Relaxed structures: IrMo on amorphous Al2O3

The learned potential PET-MAD made the oxide and the electrode by melting and quenching. DFT then relaxed the atoms toward forces of 0.1 eV/Å.

A periodic stack of oxide and electrode (Al58Ir41Mo40O87), relaxed in r2SCAN:
226
Lattice="10.5 0 0 0 10.5 0 0 0 28.0928" pbc="T T T"
O 8.8 2.116 0.133
Al 2.943 8.888 0.055
O 0.689 6.334 0.319
Al 1.452 2.664 0.378
O 6.318 6.414 0.417
O 8.742 8.018 0.407
O 4.289 9.87 0.378
O 8.952 5.467 0.494
O 3.226 2.214 0.607
Al 8.437 9.847 0.554
Al 4.525 0.997 0.753
O 0.936 1.026 1.178
O 0.029 3.535 1.168
Al 5.058 5.411 1.154
Al 7.379 7.445 1.366
O 1.868 8.733 1.374
O 3.439 5.977 1.5
Al 10.373 5.275 1.666
O 7.063 9.13 1.734
O 9.103 0.332 1.906
Al 9.27 2.153 1.894
O 5.617 1.002 2.148
O 7.79 3.012 2.495
O 5.727 4.606 2.535
Al 0.262 0.333 2.764
O 1.104 5.685 2.893
O 7.239 6.6 2.902
Al 6.383 10.071 3
Al 7.593 4.758 3.067
Al 2.767 6.065 3.117
Al 1.762 8.863 3.066
O 9.33 5.104 3.217
Al 6.409 2.169 3.255
O -0.001 9.117 3.443
O 10.295 1.903 3.505
O 1.987 0.088 3.575
O 2.671 7.628 3.919
O 7.116 0.762 4.121
O 3.368 4.772 4.114
O 5.069 2.732 4.249
O 5.716 8.88 4.165
Al 5.164 4.547 4.272
Al 0.092 5.548 4.374
Al 6.649 7.302 4.411
O 7.043 4.3 4.708
O 5.391 6.197 5.076
Al 10.045 8.682 5.138
Al 10.495 2.443 5.192
O 8.152 7.721 5.221
Al 2.162 0.219 5.341
O 0.772 4.109 5.253
O 0.328 7.015 5.297
O 3.953 0.466 5.641
Al 2.536 4.433 5.705
Al 2.212 7.636 5.741
Al 7.715 0.784 5.839
O 1.363 9.204 5.801
Al 4.995 9.511 5.754
Al 4.723 2.104 5.884
O 8.858 2.329 5.855
O 8.994 9.948 5.966
O 1.145 1.44 6.141
Al 7.559 3.507 6.205
O 2.757 6.057 6.34
O 3.951 8.228 6.276
O 6.433 2.12 6.432
O 3.604 3.3 6.428
O 6.528 9.953 6.514
Al 4.649 6.604 6.74
Al 7.76 8.681 6.666
O 6.474 7.255 7.349
O 7.861 4.761 7.386
O 8.732 8.086 8.035
Al 8.026 6.397 8.192
Mo 1.13 1.075 8.295
Ir 4.197 4.934 8.8
Ir 1.728 9.227 9.211
Mo 7.154 4.186 9.28
Mo 5.616 6.91 9.364
Mo 10.253 7.73 9.49
Ir 4.199 8.915 9.527
Ir 3.121 1.064 9.663
Mo 2.313 6.36 9.748
Mo 7.642 9.271 9.722
Ir 10.299 2.448 9.83
Ir 10.146 5.227 9.774
Ir 7.668 1.801 9.905
Mo 5.108 2.769 9.889
Ir 9.944 10.398 10.005
Mo 2.095 3.602 10.085
Ir 5.754 0.194 10.552
Ir 5.409 5.157 11.226
Mo 8.028 6.502 11.169
Mo 8.341 3.977 11.49
Mo 6.081 8.205 11.529
Ir 3.567 7.503 11.615
Mo 1.139 8.908 11.684
Mo 1.329 1.272 11.769
Mo 0.365 6.469 11.912
Mo 3.617 2.602 12.005
Ir 8.659 9.086 12.029
Ir 3.483 10.249 11.957
Ir 9.17 1.417 12.126
Ir 6.382 2.378 12.123
Ir 0.306 3.676 12.218
Ir 2.707 5.093 12.177
Mo 6.73 10.455 12.985
Ir 6.73 4.655 13.574
Mo 4.738 6.313 13.649
Ir 9.239 5.461 13.655
Ir 7.325 7.35 13.749
Ir 4.9 8.948 13.844
Ir 2.26 7.318 13.862
Ir 10.157 8.058 14.006
Ir 1.625 10.013 14.024
Mo 3.737 1.089 14.12
Mo 9.589 0.03 14.201
Mo 8.596 2.721 14.193
Ir 1.099 2.193 14.427
Ir 3.619 3.761 14.408
Mo 1.283 4.953 14.369
Ir 6.061 2.364 14.729
Ir 7.678 0.534 15.748
Ir 10.008 3.988 15.94
Mo 7.878 5.807 15.908
Ir 5.692 7.52 15.938
Mo 3.018 8.663 15.901
Mo 5.408 4.699 15.952
Mo 5.098 10.349 16.031
Mo 0.153 6.652 16.125
Mo 3.154 6.037 16.18
Ir 8.391 8.441 16.168
Ir 0.416 9.324 16.363
Mo 2.324 0.789 16.531
Mo 10.202 1.413 16.564
Ir 4.526 2.381 16.779
Mo 2.088 3.449 16.76
Mo 7.845 2.709 17.115
Ir 6.435 9.578 17.951
Mo 9.314 5.347 18.113
Mo 4.516 7.119 18.115
Ir 7.288 7.07 18.126
Mo 2.005 7.986 18.152
Mo 8.868 10.484 18.165
Ir 6.501 4.595 18.26
Mo 1.718 5.493 18.415
Ir 3.71 9.898 18.358
Ir 0.117 3.195 18.456
Mo 9.75 7.842 18.535
Ir 0.99 0.021 18.652
Mo 5.809 1.414 18.691
Mo 4.059 4.248 18.678
Ir 2.873 1.903 18.793
Mo 7.836 2.748 19.676
Ir 9.877 1.602 20.158
Al 7.149 5.831 20.291
O 1.891 5.911 20.49
O 9.736 7.4 20.698
O 4.234 4.068 20.828
O 6.152 1.866 20.865
O 7.938 4.452 21.073
Al 3.313 5.43 21.433
O 6.904 7.228 21.352
Al 0.536 6.476 21.47
O 8.067 9.718 21.595
Al 6.77 0.315 21.764
Al 8.48 8.068 21.777
Al 9.297 3.626 21.914
Al 5.216 3.069 21.987
O 4.048 6.887 22.208
O 10.484 4.938 22.282
Al 5.518 7.875 22.296
O 5.288 9.682 22.328
O 1.209 7.378 22.829
O 4.184 1.95 23.009
O 2.611 4.929 22.971
O 5.767 4.252 23.139
O 6.827 1.181 23.256
O 8.953 7.432 23.41
Al 4.519 0.222 23.54
O 9.04 3.155 23.559
Al 1.035 4.613 23.699
Al 2.728 6.649 23.743
O 6.24 7.312 23.799
O 2.76 0.39 24.212
Al 8.044 1.931 24.215
Al 2.851 2.194 24.207
Al 5.707 5.612 24.172
O 1.272 2.947 24.304
Al 0.033 7.341 24.33
O 3.096 8.238 24.683
O 1.172 5.999 24.806
Al 7.783 7.345 24.844
O 0.333 9.098 24.837
O 4.135 5.977 24.912
O 9.434 1.085 25.073
Al 2.022 9.555 25.102
O 5.228 0.144 25.209
O 7.834 9.145 25.299
Al 0 2.493 25.533
O 6.924 5.77 25.529
O 7.025 2.211 25.64
O 3.833 2.715 25.622
Al 9.412 9.889 25.602
Al 5.345 1.815 25.705
O 9.374 7.077 25.877
Al 4.161 7.435 25.882
Al 6.379 9.637 26.216
O 9.848 3.894 26.257
O 5.595 8.151 26.429
O 1.014 1.825 26.871
O 2.035 9.787 26.872
Al 6.482 5.263 27.123
O 3.123 7.291 27.314
O 9.786 9.995 27.336
Al 7.225 1.998 27.438
Al 3.781 3.299 27.355
O 7.186 0.11 27.499
O 5.356 1.952 27.518
O 7.27 3.83 27.614
O 4.82 4.7 27.619
Al 9.678 6.823 27.586
Al 0.797 0.262 27.694
O 2.246 4.197 27.685
Al 9.057 3.849 27.762
Al 2.347 5.91 28.087

A periodic stack of oxide and electrode (Al58Ir41Mo40O87), relaxed in r2SCAN:
226
Lattice="10.5 0 0 0 10.5 0 0 0 27.4007" pbc="T T T"
O 2.384 1.808 0.235
O 7.137 2.63 0.26
O 6.831 7.683 0.44
O 2.16 9.913 0.356
Al 2.117 8.075 0.587
Al 8.265 1.334 0.741
O 4.046 8.052 0.792
Al 0.332 10.118 0.818
O 5.107 3.814 1.103
Al 6.926 4.314 1.13
O 0.265 3.296 1.233
Al 1.364 4.792 1.323
O 2.111 6.543 1.503
O 0.489 8.45 1.56
Al 2.598 0.786 1.689
O 10.343 5.518 2.087
Al 7.158 7.416 2.209
O 0.907 0.614 2.271
O 8.682 0.903 2.329
O 6.594 5.773 2.263
Al 4.41 8.504 2.446
O 7.937 3.832 2.489
Al 9.674 3.904 2.47
Al 4.108 3.645 2.572
O 2.579 4.514 2.735
Al 10.431 7.192 2.663
O 3.604 1.968 2.79
O 3.601 10.012 2.757
O 6.112 8.674 2.946
O 8.713 7.545 3.078
Al 2.534 6.23 3.161
Al 10.065 1.099 3.378
O 3.986 7.119 3.54
O 10.038 2.895 3.888
Al 6.993 4.807 3.879
Al 4.085 0.75 3.951
O 5.058 4.24 3.978
O 1.141 6.884 4.022
O 5.832 0.667 4.38
O 8.814 5.335 4.647
Al 6.351 9.483 4.563
O 10.002 0.107 4.751
O 6.654 6.477 4.776
Al 8.388 7.114 4.891
O 7.361 3.33 5.042
Al 5.002 6.991 5.021
Al 9.109 3.681 5.213
O 7.759 8.886 5.349
O 3.219 0.512 5.45
O 4.923 8.738 5.43
Al 6.458 1.929 5.556
Al 4.247 4.111 5.612
Al 0.925 6.998 5.834
O 9.836 7.775 5.813
O 2.659 3.451 5.887
Al 9.383 9.542 5.905
O 4.926 2.544 6.129
O 4.335 5.826 6.151
O 2.184 8.184 6.329
Al 3.463 9.467 6.344
O 0.872 5.401 6.541
O 7.441 0.984 6.635
O 9.819 3.002 6.669
Al 3.294 1.825 6.773
Al 1.131 3.68 6.905
O 1.611 2.004 7.443
Al 8.985 1.576 7.505
O 9.674 10.392 7.45
Mo 4.324 6.315 8.202
Mo 6.397 10.292 8.268
Mo 2.429 8.113 8.505
Ir 3.793 10.239 8.674
Ir 1.424 5.655 8.895
Ir 5.1 2.06 9.041
Mo 1.533 1.336 9.263
Mo 7.46 6.591 9.329
Ir 10.203 7.632 9.341
Ir 3.944 4.277 9.356
Ir 6.822 4.114 9.476
Mo 10.05 10.311 9.529
Ir 7.624 1.534 9.64
Ir 5.334 8.119 9.628
Ir 9.508 5.09 10.069
Ir 7.753 9.046 10.428
Mo 1.425 3.665 10.46
Mo 9.635 2.587 10.639
Ir 3.203 6.731 10.61
Ir 5.622 0.105 10.665
Mo 1.993 9.324 10.712
Mo 5.7 5.825 11.007
Mo 3.274 1.192 11.146
Mo 0.809 6.584 11.349
Mo 5.666 2.656 11.503
Ir 10.111 8.833 11.699
Mo 8.331 6.784 11.781
Ir 0.668 0.971 11.91
Ir 3.437 4.162 11.887
Ir 7.77 4.106 11.976
Mo 8.055 0.805 12.053
Ir 4.101 9.008 12.171
Ir 10.165 4.849 12.803
Mo 3.564 6.617 13.205
Ir 8.095 8.991 13.243
Mo 1.539 3.027 13.329
Ir 1.699 8.385 13.33
Ir 6.049 7.354 13.402
Mo 5.899 10.338 13.35
Ir 9.46 2.331 13.525
Ir 5.554 4.767 13.452
Ir 4.234 2.395 13.659
Mo 2.745 0.306 13.762
Mo 6.917 2.618 14.034
Mo 10.286 10.246 14.07
Ir 7.885 5.595 14.203
Mo 10.182 7.075 14.152
Ir 3.111 4.582 14.628
Mo 4.159 8.722 14.932
Ir 8.073 0.542 15.095
Ir 0.486 4.699 15.359
Mo 5.314 0.754 15.62
Mo 5.066 6.335 15.67
Ir 2.072 7.015 15.699
Mo 7.525 8.271 15.655
Mo 0.273 1.983 15.785
Mo 1.581 9.73 15.786
Ir 8.529 3.402 15.853
Ir 2.84 1.997 16.007
Mo 5.267 3.553 16.019
Mo 8.57 5.868 16.54
Ir 10.113 8.093 16.478
Mo 2.793 4.744 17.098
Ir 3.574 10.223 17.322
Ir 7.032 1.493 17.409
Ir 6.139 9.351 17.364
Mo 9.088 10.34 17.391
Ir 0.605 6.033 17.735
Ir 6.474 6.581 17.835
Mo 3.944 7.566 17.808
Ir 1.054 0.716 17.87
Mo 4.59 2.17 17.969
Ir 9.428 2.392 18.056
Ir 7.306 4.089 18.148
Mo 1.682 8.386 18.41
Mo 8.54 7.916 18.568
Mo 1.321 3.392 18.691
Mo 4.617 5.056 18.748
Mo 9.56 4.719 19.26
Mo 2.269 5.888 19.688
Al 3.602 10.399 19.698
Ir 10.283 7.113 20.04
O 4.38 1.621 20.235
O 7.624 8.661 20.332
O 2.023 9.841 20.263
O 7.408 0.987 20.479
O 1.94 2.715 20.603
Al 8.73 2.267 20.766
O 4.598 4.397 20.815
O 9.863 0.863 20.924
O 4.854 9.819 20.875
Al 8.492 10.08 20.912
Al 5.786 0.845 21.074
Al 3.631 2.942 21.14
O 9.651 3.897 21.212
Al 7.589 7.045 21.172
Al 0.671 10.264 21.24
O 5.643 7.1 21.42
O 10.066 8.869 21.528
Al 0.881 3.772 21.567
O 7.316 5.242 21.754
Al 5.585 5.406 21.838
O 2.108 5.061 21.852
Al 4.756 8.49 21.991
O 8.233 2.555 22.572
O 5.881 1.467 22.677
O 8.153 10.142 22.668
O 3.737 2.992 22.947
Al 8.356 4.314 22.858
O 8.012 7.5 22.883
O 1.137 0.087 22.956
O 3.254 8.607 22.969
O 0.776 2.942 23.196
Al 3.191 4.67 23.222
Al 9.245 8.754 23.201
Al 7.668 1.145 23.525
O 4.814 5.389 23.46
O 5.61 8.978 23.469
Al 1.756 9.105 23.734
O 9.685 4.99 23.856
Al 0.456 1.377 23.999
Al 5 2.064 24.124
O 0.272 8.217 24.079
Al 6.969 8.146 24.167
Al 0.586 4.16 24.469
O 7.356 4.492 24.473
Al 4.196 9.513 24.487
O 9.325 0.937 24.551
O 2.149 5.015 24.6
O 3.979 0.784 24.767
O 6.573 1.176 24.96
Al 5.714 5.12 25.048
O 8.319 8.964 24.952
O 2.542 9.469 25.249
O 6.538 6.878 25.361
O 1.355 1.582 25.479
O 5.084 3.417 25.495
Al 8.799 4.746 25.561
Al 0.117 7.752 25.8
O 10.198 3.651 25.922
O 5.253 9.117 25.945
Al 9.046 10.354 25.969
O 9.378 6.52 26.056
Al 2.721 0.619 26.22
Al 2.656 5.674 26.204
O 4.395 6.088 26.195
Al 6.076 0.164 26.33
O 1.686 7.183 26.437
Al 7.776 6.822 26.66
O 10.25 9.236 26.657
Al 5.184 7.599 26.881
O 7.609 5.098 27.045
Al 0.765 2.538 27.059
Al 5.382 2.676 27.141
O 7.645 10.496 27.109
O 4.86 1.022 27.243
O 1.999 4.411 27.155
O 9.927 1.085 27.329

A periodic stack of oxide and electrode (Al58Ir41Mo40O87), relaxed in r2SCAN:
226
Lattice="10.5 0 0 0 10.5 0 0 0 28.288" pbc="T T T"
O 8.365 8.174 0.097
O 0.686 0.531 0.292
O 6.132 10.343 0.314
O 8.338 1.706 0.476
O 5.776 7.216 0.452
Al 6.517 5.662 0.651
Al 6.69 8.673 0.7
Al 9.476 6.97 0.797
Al 9.857 1.253 1.196
Al 2.174 1.174 1.272
Al 3.456 5.783 1.282
O 5.018 4.784 1.357
Al 2.02 8.506 1.444
O 8.071 6.086 1.642
Al 7.158 0.691 1.745
O 0.506 7.453 1.735
O 3.129 2.506 1.999
O 6.043 1.969 2.142
O 3.256 7.398 2.208
O 2.357 10.107 2.212
Al 4.812 3.138 2.275
O 2.196 4.98 2.332
O 7.017 9.336 2.33
O 0.622 1.888 2.398
O 8.898 0.635 2.578
Al 1.088 6.2 2.995
Al 8.331 5.713 3.316
O 10.078 5.412 3.401
Al 2.401 3.32 3.456
Al 10.123 1.106 3.74
O 4.164 3.824 3.812
O 7.996 4.108 3.99
Al 6.993 8.725 3.984
Al 2.327 10.453 3.964
Al 3.648 7.562 4.051
O 5.5 7.77 4.245
O 1.747 7.119 4.344
O 8.046 7.18 4.263
O 0.568 10.201 4.345
O 2.661 1.61 4.45
Al 9.929 4.086 4.641
O 3.359 9.25 4.715
O 1.278 4.04 4.771
O 9.879 2.301 4.967
O 7.38 10.072 5.02
O 3.932 6.23 5.3
Al 4.412 4.529 5.382
O 5.436 1.85 5.536
Al 7.468 3.935 5.715
Al 3.763 1.798 5.889
O 6.045 4.989 5.88
Al 5.54 6.917 5.874
Al 0.176 9.437 5.905
O 8.965 5.059 6.014
Al 8.567 6.837 5.989
O 10.062 7.768 5.987
Al 6.749 0.845 6.054
Al 1.266 7.106 6.064
O 7.861 2.308 6.442
O 3.352 3.493 6.388
Al 1.671 4.06 6.575
O 1.715 8.759 6.639
Al 3.441 9.304 6.577
O 7.075 7.399 6.729
Al 9.623 1.932 6.834
O 10.31 0.294 6.876
O 4.764 8.215 6.944
O 3.34 0.489 6.958
O 1.562 5.735 7.026
O 0.296 3.212 7.322
O 6.391 10.408 7.553
Al 6.266 8.6 7.947
Mo 1.115 10.325 8.61
Mo 10.008 4.045 9.168
Ir 1.846 5.945 9.274
Ir 3.527 0.754 9.368
Mo 6.684 0.586 9.45
Ir 7.61 2.995 9.644
Ir 8.3 8.564 9.55
Ir 9.33 0.699 9.657
Ir 3.245 3.817 9.689
Ir 2.985 8.55 9.777
Mo 1.269 2.217 9.857
Ir 9.823 6.46 9.982
Ir 7.161 5.895 10.096
Mo 0.278 8.909 10.302
Ir 5.806 8.235 10.511
Mo 4.131 6.31 10.574
Mo 5.683 3.986 11.167
Ir 9.569 2.66 11.332
Mo 0.719 4.637 11.412
Mo 2.166 10.427 11.358
Ir 5.165 0.155 11.549
Mo 3.76 2.215 11.484
Ir 1.828 6.935 11.617
Ir 7.739 10.086 11.57
Mo 8.293 7.481 11.889
Mo 7.159 2.142 12.059
Mo 8.474 4.927 12.098
Ir 10.17 0.226 12.185
Mo 3.139 4.585 12.495
Mo 3.794 8.485 12.503
Ir 1.348 2.273 12.568
Mo 5.714 6.242 12.582
Ir 1.178 8.785 13.319
Mo 6.229 8.839 13.294
Ir 10.179 6.594 13.492
Ir 3.177 0.53 13.629
Ir 5.152 2.307 13.644
Mo 9.358 2.3 13.922
Ir 7.101 4.058 14.01
Ir 9.042 9.026 13.967
Ir 7.245 0.609 14.11
Ir 0.708 4.258 14.131
Mo 2.327 6.51 14.367
Mo 7.635 6.704 14.495
Mo 0.669 0.51 14.617
Ir 4.702 4.875 14.704
Mo 2.799 3.158 14.877
Ir 4.772 7.515 15.065
Ir 5.032 10.225 15.313
Mo 9.152 4.777 15.445
Mo 2.645 9.058 15.422
Mo 10.371 7.766 15.876
Ir 8.958 0.266 16.015
Mo 7.176 8.781 16
Ir 7.79 2.524 16.242
Ir 2.796 1.035 16.267
Ir 5.085 2.525 16.322
Mo 0.263 2.465 16.474
Mo 1.138 5.293 16.733
Mo 6.564 4.965 16.766
Mo 3.762 5.938 16.91
Ir 0.691 10.033 17.185
Ir 8.699 6.627 17.327
Mo 6.508 0.415 17.432
Ir 1.982 7.745 17.522
Mo 4.477 8.909 17.518
Mo 3.286 3.454 17.856
Ir 9.099 4.041 17.924
Mo 6.468 7.692 18.158
Ir 8.649 9.282 18.169
Ir 4.282 1.005 18.442
Mo 9.312 1.345 18.384
Mo 6.532 3.092 18.519
Ir 1.603 1.556 18.61
Mo 0.84 3.82 19.024
Ir 4.837 5.17 18.967
Mo 0.017 7.827 19.108
Mo 2.589 9.783 19.141
Ir 2.301 5.714 19.281
Ir 7.326 5.46 19.401
Mo 9.855 5.73 19.79
Al 8.305 9.668 20.584
O 9.468 0.531 21.007
Al 8.096 1.844 20.982
O 10.449 8.694 21.026
O 2.432 9.517 21.129
O 7.062 0.295 21.337
O 6.773 3.12 21.393
O 2.859 6.387 21.371
O 6.684 5.794 21.492
O 4.554 1.16 21.642
O 5.077 8.545 21.618
Al 0.593 10.305 21.583
O 1.203 1.561 21.787
O 9.483 5.837 21.83
Al 3.284 8.069 21.785
O 9.109 3.103 21.933
O 3.464 3.393 21.931
Al 7.959 4.577 21.947
O 7.988 8.316 21.904
Al 2.913 1.656 22.042
Al 5.19 2.802 21.996
Al 6.437 7.426 22.038
Al 5.553 10.266 22.05
Al 9.621 7.605 22.105
Al 2.638 4.929 22.369
Al 0.205 2.81 22.573
O 0.961 4.437 22.889
O 0.726 9.849 23.332
O 3.017 7.874 23.534
O 0.009 7.256 23.633
Al 10.105 5.483 23.691
O 2.907 1.135 23.764
O 5.339 2.711 23.782
O 8.195 5.102 23.752
O 5.996 7.193 23.768
O 5.383 10.271 23.817
O 3.603 5.215 23.89
O 0.207 2.157 24.208
Al 4.29 6.811 24.415
Al 1.38 8.282 24.362
Al 1.347 0.594 24.488
Al 4.495 1.261 24.615
Al 4.624 4.001 24.797
Al 7.045 6.059 24.754
O 10.405 4.92 25.409
O 5.612 5.292 25.39
Al 5.498 9.324 25.373
O 1.864 9.601 25.506
O 3.775 2.749 25.679
Al 0.143 3.005 25.794
O 1.738 6.955 25.777
O 4.355 7.923 25.849
O 8.24 6.596 25.968
O 7.046 9.026 25.987
O 4.72 0.248 26.1
O 1.189 1.357 26.222
O 10 9.194 26.544
O 9.066 3.232 26.598
Al 8.497 8.362 26.573
Al 8.964 5.1 26.725
Al 2.567 2.35 26.84
Al 1.225 5.569 26.83
O 1.492 3.764 26.912
Al 2.915 7.696 26.887
Al 0.954 10.014 27.032
O 6.055 2.35 27.291
Al 7.633 2.862 27.624
Al 5.119 0.965 27.66
O 7.504 4.671 27.837
O 10.183 5.895 27.83
O 2.749 6.167 27.95
O 2.154 8.854 28.011
O 3.313 1.335 28.092

A periodic stack of oxide and electrode (Al58Ir41Mo40O87), relaxed in r2SCAN:
226
Lattice="10.5 0 0 0 10.5 0 0 0 27.791" pbc="T T T"
O 7.669 0.399 0.07
O 7.499 3.177 0.197
O 8.519 5.667 0.177
Al 4.443 5.179 0.423
Al 7.282 6.909 0.544
O 2.703 5.393 0.832
O 5.553 6.436 0.774
O 4.226 0.727 0.914
O 4.983 3.538 0.965
O 3.425 8.38 0.98
Al 0.578 2.015 1.091
Al 1.859 7.351 1.138
Al 2.631 10.076 1.057
O 6.807 8.523 1.333
O 0.276 6.131 1.418
Al 8.199 0.705 1.693
Al 6.609 3.257 1.735
Al 5.042 8.074 1.714
O 1.137 8.961 1.733
O 1.302 3.408 1.793
O 1.81 0.983 1.876
O 9.588 1.771 2.105
O 6.672 1.505 2.303
O 8.925 9.734 2.341
O 7.885 6.574 2.385
Al 5.047 0.749 2.461
Al 1.704 5.031 2.469
Al 9.634 6.104 2.805
Al 7.89 8.382 2.791
O 4.984 9.568 2.828
O 2.294 6.74 2.851
Al 2.405 2.441 2.966
Al 0.068 9.178 3.132
O 6.827 4.22 3.178
O 5.255 7.206 3.312
O 2.993 4.128 3.389
O 3.964 1.659 3.493
Al 6.417 5.923 3.657
O 9.613 7.706 3.652
Al 10.076 1.551 3.809
O 0.196 5.061 3.782
O 1.12 2.276 4.243
Al 2.775 7.211 4.439
Al 5.455 8.896 4.422
O 0.008 10.425 4.352
O 7.253 8.529 4.456
O 8.599 1.427 4.755
O 1.493 8.397 4.891
Al 3.628 4.475 5.001
O 5.26 5.103 5.008
O 7.675 5.945 4.958
O 5.578 0.107 5.142
Al 4.36 1.565 5.262
Al 6.743 4.146 5.33
Al 8.632 7.417 5.299
O 3.943 8.367 5.259
O 5.959 2.511 5.418
O 2.408 5.747 5.425
Al 7.015 1.126 5.492
Al 0.668 5.09 5.545
O 3.319 2.968 5.841
O 2.873 0.609 5.856
Al 1.682 2.1 5.945
Al 2.659 9.408 5.929
Al 9.497 0.144 5.968
O 10.199 6.466 6.112
O 9.434 8.833 6.173
Al 0.471 8.012 6.355
O 0.762 3.641 6.584
O 7.801 3.849 6.687
O 7.856 0.316 6.804
O 0.233 1.217 6.778
O 1.687 8.848 7.314
Al 10.46 2.69 7.991
Mo 8.032 4.023 8.537
Mo 7.397 0.007 8.688
Mo 1.313 9.862 9.071
Mo 7.207 8.302 9.771
Ir 5.71 1.259 10.006
Ir 4.762 9.213 10.013
Ir 9.471 10.067 10.015
Ir 3.101 0.923 10.079
Mo 8.393 2.107 10.086
Ir 7.634 5.874 10.129
Ir 9.966 4.526 10.191
Ir 1.906 5.542 10.172
Ir 4.925 6.363 10.172
Mo 9.973 7.274 10.188
Ir 0.56 1.846 10.289
Mo 2.54 8.024 10.402
Mo 3.493 3.529 10.46
Ir 6.11 3.802 10.481
Mo 1.318 9.883 11.686
Mo 6.933 9.86 11.669
Mo 4.468 0.54 12.206
Ir 7 1.857 12.235
Mo 0.916 6.879 12.219
Mo 4.898 7.947 12.195
Mo 9.164 8.482 12.153
Mo 2.264 2.071 12.302
Mo 9.396 3.151 12.379
Ir 3.429 5.538 12.409
Mo 6.046 5.633 12.431
Mo 9.594 0.652 12.454
Mo 8.736 5.599 12.504
Ir 4.688 3.204 12.727
Ir 1.096 4.248 12.863
Ir 2.736 8.226 13.352
Ir 7.079 7.758 13.603
Mo 7.053 3.736 13.935
Ir 2.772 0.252 14.179
Ir 0.356 9.48 14.203
Ir 5.401 9.697 14.23
Mo 8.026 10.175 14.277
Ir 0.595 1.776 14.43
Ir 9.878 6.96 14.377
Mo 1.9 6.003 14.631
Ir 4.791 4.853 14.806
Mo 2.719 3.271 14.923
Mo 9.832 4.393 14.886
Ir 4.928 1.834 15.021
Ir 8.565 1.919 14.975
Mo 7.532 5.829 15.231
Ir 4.211 7.359 15.346
Mo 1.915 8.37 16.08
Ir 9.081 8.671 16.095
Ir 6.494 8.21 16.242
Ir 6.837 3.302 16.48
Mo 4.209 9.98 16.486
Mo 10.367 0.358 16.558
Mo 6.861 0.505 16.632
Ir 2.458 1.36 16.684
Ir 0.744 3.549 16.683
Mo 2.837 5.358 16.891
Mo 0.085 6.38 16.947
Mo 5.809 5.703 17.249
Mo 4.543 3.051 17.34
Ir 8.528 5.001 17.491
Ir 8.913 2.226 17.664
Mo 4.187 7.732 17.959
Mo 7.958 7.48 18.158
Ir 0.008 8.505 18.283
Ir 8.511 10.163 18.41
Ir 2.301 9.723 18.526
Ir 4.282 1.031 18.721
Ir 5.999 9.472 18.666
Mo 0.613 1.206 18.782
Ir 2.422 3.111 18.833
Mo 0.621 4.93 18.918
Mo 6.743 1.623 19.049
Mo 3.937 5.164 19.139
Ir 6.568 4.171 19.188
Mo 2.005 7.11 19.181
Ir 5.894 6.898 19.652
Ir 4.035 8.86 20.245
O 9.713 5.539 20.283
Al 9.997 7.353 20.47
O 0.151 0.524 20.736
Al 3.336 2.024 20.971
Al 1.606 10.032 21.039
O 7.495 1.53 21.057
O 1.211 7.403 21.182
Al 9.21 1.225 21.439
O 7.386 4.21 21.388
O 4.796 2.891 21.643
Al 9.272 4.447 21.579
O 8.858 7.95 21.601
O 3.045 0.435 21.785
O 9.924 2.801 21.88
O 6.144 6.881 21.904
Al 6.501 2.72 21.964
O 2.48 2.993 22.335
O 0.578 5.002 22.353
O 3.817 8.425 22.415
Al 1.654 6.372 22.527
Al 7.402 8.134 22.461
O 3.329 5.712 22.69
Al 0.875 3.324 22.81
Al 3.952 3.97 22.808
Al 7.111 5.527 22.773
O 1.26 9.704 22.852
Al 4.625 6.972 22.959
O 6.631 9.534 23.011
O 9.065 0.421 23.078
O 8.756 5.011 23.177
Al 3.078 9.807 23.282
O 5.669 4.714 23.36
O 6.401 1.852 23.576
Al 7.384 0.349 23.759
O 7.549 7.034 23.878
Al 0.028 10.361 23.897
O 0.886 6.738 24.146
Al 10.15 5.368 24.21
O 3.937 0.382 24.547
O 4.098 3.376 24.509
O 0.469 3.762 24.469
Al 4.95 1.846 24.685
O 5.016 6.762 24.709
O 0.592 1.259 24.876
O 2.754 8.687 24.898
Al 4.984 4.909 25.119
Al 6.703 6.908 25.363
Al 1.249 7.907 25.434
O 0.144 9.349 25.421
O 7.489 0.253 25.506
O 9.394 5.593 25.781
Al 10.45 2.779 25.852
O 8.646 2.897 25.869
Al 3.724 9.711 25.95
O 6.594 5.175 25.955
Al 0.848 0.253 26.323
O 5.595 1.991 26.368
O 3.88 4.976 26.541
Al 7.445 1.774 26.677
Al 8.088 4.473 26.66
O 7.359 7.848 26.708
O 5.215 9.443 26.68
Al 6.912 9.603 26.828
O 0.579 4.193 27.041
O 1.088 7.146 27.059
O 2.337 10.197 27.051
O 2.783 2.587 27.199
Al 2.324 4.244 27.211
O 0.082 1.503 27.292
Al 10.284 5.846 27.376
Al 4.37 2.166 27.687
